Relaxed structures: P3221 SiO2(10-10) on R-3 ZnSnF6(01-12)

1 cell of SiO2(10-10) on 1 of ZnSnF6(01-12), with [1-210] along [2-1-10]; the film is strained by +2.6% and +1.9% in the plane and −1.0% along its normal. The learned potential PET-MAD placed the film on the substrate, for up to three pairs of terminations. DFT then relaxed up to 6 Å on each side of the interface, with the rest of the substrate held and the rest of the film rigid, and the same atoms of each slab alone.

The interface (30 F, 30 O, 15 Si, 5 Sn and 5 Zn atoms), relaxed in r2SCAN+rVV10:
85
Lattice="5 0 0 0 5.4848 0 0 0 53.76" pbc="T T F"
F 3.209 4.758 7.14
F 0.847 0.159 8.448
F 1.49 2.898 8.391
Sn 2.477 4.571 8.883
Zn 0.012 1.805 9.084
F 3.369 0.788 9.477
F 4.037 3.456 9.465
F 1.826 4.374 10.757
F 0.788 1.616 10.899
F 3.407 2.421 12.138
F 4.126 5.192 12.132
Sn 0 1.39 12.688
Zn 2.5 4.132 12.688
F 1.609 0.372 13.23
F 0.87 3.082 13.235
F 4.261 1.165 14.511
F 3.239 3.894 14.548
F 1.63 1.977 15.823
F 0.891 4.687 15.829
Zn 0 0.927 16.37
Sn 2.5 3.669 16.37
F 4.109 2.651 16.912
F 3.37 5.361 16.917
F 0.739 0.689 18.23
F 1.761 3.444 18.193
F 3.391 1.481 19.511
F 4.13 4.256 19.505
Sn 4.999 0.462 20.03
Zn 2.504 3.2 20.086
F 0.866 2.14 20.6
F 1.59 4.921 20.599
F 4.256 0.232 21.837
F 3.153 2.959 21.983
F 1.708 1.048 23.31
F 0.951 3.797 23.391
Zn 0.036 0.043 23.646
Sn 2.565 2.746 23.876
F 4.263 1.777 24.201
F 3.452 4.491 24.229
F 0.435 0.002 25.793
O 2.102 2.482 25.77
O 3.344 4.483 26.994
Si 2.292 3.249 27.156
Si 4.849 4.971 27.197
O 0.856 3.823 27.665
O 4.877 0.728 28.208
O 2.815 2.35 28.384
Si 3.775 1.369 29.203
O 2.837 0.206 29.827
O 4.61 2.124 30.357
O 0.803 4.408 30.975
Si 2.259 5.078 31.199
Si 4.749 3.277 31.475
O 3.291 3.942 31.703
O 2.159 0.794 32.283
O 0.28 2.626 32.854
Si 1.217 1.435 33.426
O 0.28 0.244 33.999
O 2.159 2.078 34.568
O 3.291 4.414 35.149
Si 4.748 5.078 35.378
Si 2.249 3.277 35.653
O 0.791 3.942 35.882
O 4.659 0.794 36.461
O 2.78 2.626 37.032
Si 3.717 1.435 37.604
O 2.78 0.244 38.177
O 4.66 2.078 38.746
O 0.791 4.414 39.327
Si 2.248 5.078 39.556
Si 4.749 3.277 39.831
O 3.291 3.942 40.059
O 2.159 0.794 40.639
O 0.281 2.624 41.211
Si 1.198 1.417 41.776
O 0.255 0.226 42.333
O 2.119 2.014 42.961
O 3.328 4.308 43.446
Si 4.752 5.027 43.704
Si 2.257 3.243 44.017
O 0.831 3.954 44.225
O 4.525 0.737 44.79
O 2.778 2.57 45.397
Si 3.24 1.066 45.711
O 2.527 0.075 46.599

The strained slab of P3221 SiO2(10-10) alone (30 O and 15 Si atoms), relaxed in r2SCAN+rVV10:
45
Lattice="5 0 0 0 5.4848 0 0 0 33.6" pbc="T T F"
O 2.01 1.903 6.67
O 3.741 4.102 7.028
Si 2.441 3.111 7.502
Si 4.889 4.914 7.702
O 1.318 4.326 7.801
O 4.622 0.729 8.542
O 2.927 2.746 9.059
Si 3.687 1.474 9.666
O 2.74 0.297 10.242
O 4.666 2.057 10.818
O 0.788 4.402 11.368
Si 2.24 5.083 11.608
Si 4.74 3.275 11.889
O 3.282 3.94 12.117
O 2.15 0.792 12.697
O 0.271 2.624 13.268
Si 1.208 1.433 13.84
O 0.271 0.242 14.413
O 2.151 2.076 14.982
O 3.282 4.411 15.563
Si 4.739 5.076 15.792
Si 2.24 3.275 16.067
O 0.782 3.94 16.296
O 4.65 0.792 16.875
O 2.771 2.624 17.446
Si 3.708 1.433 18.018
O 2.771 0.242 18.591
O 4.651 2.076 19.16
O 0.782 4.411 19.741
Si 2.239 5.076 19.97
Si 4.74 3.275 20.245
O 3.282 3.94 20.473
O 2.15 0.792 21.053
O 0.272 2.622 21.625
Si 1.189 1.415 22.19
O 0.246 0.224 22.747
O 2.11 2.012 23.375
O 3.319 4.306 23.86
Si 4.743 5.025 24.118
Si 2.248 3.24 24.431
O 0.822 3.952 24.639
O 4.516 0.734 25.204
O 2.769 2.568 25.811
Si 3.232 1.064 26.125
O 2.518 0.073 27.013

The interface (30 F, 30 O, 15 Si, 5 Sn and 5 Zn atoms), relaxed in r2SCAN+rVV10:
85
Lattice="5 0 0 0 5.4848 0 0 0 53.76" pbc="T T F"
F 3.209 4.758 7.211
F 0.847 0.159 8.519
F 1.49 2.898 8.463
Sn 2.477 4.571 8.954
Zn 0.012 1.805 9.155
F 3.369 0.788 9.549
F 4.037 3.456 9.536
F 1.826 4.374 10.828
F 0.788 1.616 10.97
F 3.407 2.421 12.209
F 4.126 5.192 12.203
Sn 0 1.39 12.759
Zn 2.5 4.132 12.759
F 1.609 0.372 13.301
F 0.87 3.082 13.306
F 4.261 1.165 14.582
F 3.239 3.894 14.619
F 1.63 1.977 15.894
F 0.891 4.687 15.9
Zn 0 0.927 16.441
Sn 2.5 3.669 16.441
F 4.109 2.651 16.983
F 3.37 5.361 16.988
F 0.739 0.689 18.301
F 1.761 3.444 18.264
F 3.391 1.481 19.582
F 4.13 4.256 19.576
Sn 4.998 0.461 20.108
Zn 2.502 3.202 20.145
F 0.867 2.144 20.665
F 1.594 4.923 20.66
F 4.262 0.223 21.918
F 3.188 3.007 22.03
F 1.705 1.048 23.28
F 0.969 3.815 23.427
Zn 0.028 0.023 23.748
Sn 2.568 2.74 23.896
F 4.271 1.783 24.221
F 3.461 4.451 24.398
O 2.039 2.388 25.749
F 0.571 0.204 25.839
Si 1.5 1.227 26.681
O 2.618 0.247 27.295
O 0.578 1.858 27.842
O 4.434 4.191 28.381
Si 3.031 4.941 28.641
Si 0.502 3.093 28.891
O 1.932 3.824 29.055
O 3.167 0.568 29.807
O 0.034 2.446 30.296
Si 4.13 1.246 30.908
O 0.092 0.078 31.483
O 3.199 1.901 32.052
O 2.068 4.237 32.633
Si 0.61 4.901 32.862
Si 3.11 3.1 33.138
O 4.568 3.765 33.366
O 0.699 0.618 33.945
O 2.579 2.449 34.517
Si 1.642 1.258 35.089
O 2.578 0.067 35.661
O 0.699 1.901 36.23
O 4.568 4.237 36.812
Si 3.11 4.901 37.04
Si 0.61 3.1 37.316
O 2.068 3.765 37.544
O 3.199 0.618 38.123
O 0.079 2.449 38.695
Si 4.142 1.258 39.267
O 0.078 0.067 39.839
O 3.199 1.901 40.408
O 2.068 4.237 40.989
Si 0.61 4.901 41.218
Si 3.11 3.095 41.494
O 4.56 3.777 41.74
O 0.69 0.628 42.297
O 2.614 2.397 42.863
Si 1.656 1.235 43.445
O 2.415 5.475 44.101
O 0.706 1.995 44.549
O 3.994 3.845 45.321
Si 0.44 3.288 45.399
Si 2.89 5.077 45.65
O 1.579 4.086 46.112
O 3.349 0.751 46.532

The strained slab of P3221 SiO2(10-10) alone (30 O and 15 Si atoms), relaxed in r2SCAN+rVV10:
45
Lattice="5 0 0 0 5.4848 0 0 0 34.56" pbc="T T F"
O 2.92 2.723 7.422
Si 2.148 1.666 8.176
O 2.578 0.143 8.434
O 0.818 1.963 9.043
O 4.537 4.245 9.614
Si 3.103 4.941 9.805
Si 0.607 3.164 10.125
O 2.035 3.876 10.384
O 3.241 0.687 10.867
O 0.108 2.479 11.5
Si 4.167 1.284 12.05
O 0.087 0.08 12.624
O 3.214 1.914 13.193
O 2.083 4.25 13.774
Si 0.625 4.914 14.003
Si 3.125 3.113 14.278
O 4.583 3.778 14.506
O 0.714 0.63 15.086
O 2.594 2.462 15.657
Si 1.657 1.271 16.229
O 2.593 0.08 16.802
O 0.714 1.914 17.371
O 4.583 4.25 17.952
Si 3.125 4.914 18.181
Si 0.625 3.113 18.456
O 2.083 3.778 18.684
O 3.214 0.63 19.264
O 0.094 2.462 19.835
Si 4.157 1.271 20.407
O 0.093 0.08 20.98
O 3.214 1.914 21.549
O 2.083 4.25 22.13
Si 0.625 4.914 22.359
Si 3.125 3.107 22.634
O 4.575 3.79 22.881
O 0.705 0.641 23.438
O 2.628 2.41 24.004
Si 1.671 1.248 24.585
O 2.43 0.003 25.242
O 0.721 2.008 25.689
Si 0.454 3.301 26.54
O 4.009 3.858 26.461
Si 2.905 5.09 26.791
O 1.594 4.099 27.253
O 3.364 0.764 27.672
